Relaxed surfaces of K2Te21Nd18 (P-62m)

Miller indices refer to the conventional cell with roughly a = 7.8 Å, c = 26.8 Å. A slab's termination, or an adsorbate's site, needn't be the most stable one. Unless it was free, the lattice is the bulk crystal's, which may come from another functional.

A (0001) slab (2 K, 18 Nd and 21 Te atoms), relaxed in r2SCAN+rVV10 with the first 24 atoms held:
41
Lattice="7.764 0 0 -3.882 6.7238 0 0 0 39.8992" pbc="T T F"
Te 0 0 13.77
Te 3.882 2.241 13.775
Te 0 4.483 13.775
Nd 2.585 0 15.662
Nd -1.293 2.239 15.662
Nd 2.589 4.485 15.662
Te 5.175 0 17.422
Te 1.295 2.242 17.422
Te -2.587 4.481 17.422
Nd 0 0 19.169
Nd 3.882 2.241 19.171
Nd 0 4.483 19.171
Te 2.587 0 21.125
Te -1.294 2.241 21.125
Te 2.588 4.483 21.125
Nd 0 0 23.08
Nd 3.882 2.241 23.079
Nd 0 4.483 23.079
Te 5.175 0 24.827
Te 1.295 2.242 24.827
Te -2.587 4.481 24.827
Nd 2.585 0 26.587
Nd -1.293 2.239 26.587
Nd 2.589 4.485 26.587
K 3.882 2.241 8.048
K 0 4.483 8.048
Te 2.547 0 10.106
Te -1.273 2.205 10.106
Te 2.609 4.518 10.106
Nd 5.166 0 11.917
Nd 1.299 2.25 11.917
Nd -2.583 4.474 11.917
Te 0 0 28.51
Te 3.882 2.241 28.508
Te 0 4.483 28.508
Nd 5.176 0 30.546
Nd 1.294 2.241 30.546
Nd -2.588 4.482 30.546
Te 2.588 0 32.17
Te -1.294 2.241 32.17
Te 2.588 4.483 32.17
